Relaxed crystal structures

Ba5Ta2O9(O2) (Cmcm), relaxed in r2SCAN:
{"group": "Cmcm", "cell": {"a": 6.065, "b": 10.477, "c": 18.348}, "sites": [["Ba", "4c", 0, 0.6663, 0.25], ["Ba", "8f", 0, 0.0002, 0.1385], ["Ba", "8f", 0, 0.6651, 0.0215], ["Ta", "8f", 0, 0.3338, 0.1702], ["O", "4c", 0, 0.1867, 0.25], ["O", "8g", 0.2203, 0.404, 0.25], ["O", "8f", 0, 0.4938, 0.1222], ["O", "16h", 0.2349, 0.2561, 0.1178], ["O", "8e", 0.1236, 0, 0]]}

Cs3TaO3(O2) (Cm), relaxed in r2SCAN:
{"group": "Cm", "cell": {"a": 11.043, "b": 9.1, "c": 6.926, "beta": 142.81}, "sites": [["Ta", "2a", 0, 0, 0], ["Cs", "2a", 0.5389, 0, 0.0632], ["Cs", "4b", 0.5493, 0.2528, 0.5851], ["O", "2a", 0.2533, 0, 0.1281], ["O", "2a", 0.303, 0, 0.4036], ["O", "2a", 0.9312, 0, 0.1724], ["O", "4b", 0.8762, 0.1634, 0.7429]]}

Tl3TaO4 (P63), relaxed in r2SCAN:
{"group": "P6_3", "cell": {"a": 9.212, "c": 5.382}, "sites": [["Tl", "6c", 0.3777, 0.2858, 0.95], ["Ta", "2b", "1/3", "2/3", -0.0459], ["O", "2b", "1/3", "2/3", 0.3026], ["O", "6c", 0.1166, 0.5307, 0.8416]]}

Ba5Ta2O10 (Ama2), relaxed in r2SCAN:
{"group": "Ama2", "cell": {"a": 18.143, "b": 10.599, "c": 6.082}, "sites": [["Ba", "4b", 0.25, 0.1663, 0], ["Ba", "8c", 0.0198, 0.1602, 0.0434], ["Ba", "8c", 0.135, 0.4979, 0.9997], ["Ta", "8c", 0.1699, 0.3307, 0.503], ["O", "4a", 0, 0, 0.3769], ["O", "4b", 0.25, 0.1882, 0.5431], ["O", "4b", 0.25, 0.3846, 0.2704], ["O", "4b", 0.25, 0.4225, 0.6993], ["O", "8c", 0.1148, 0.482, 0.4546], ["O", "8c", 0.1171, 0.2691, 0.7518], ["O", "8c", 0.1219, 0.2323, 0.2849]]}
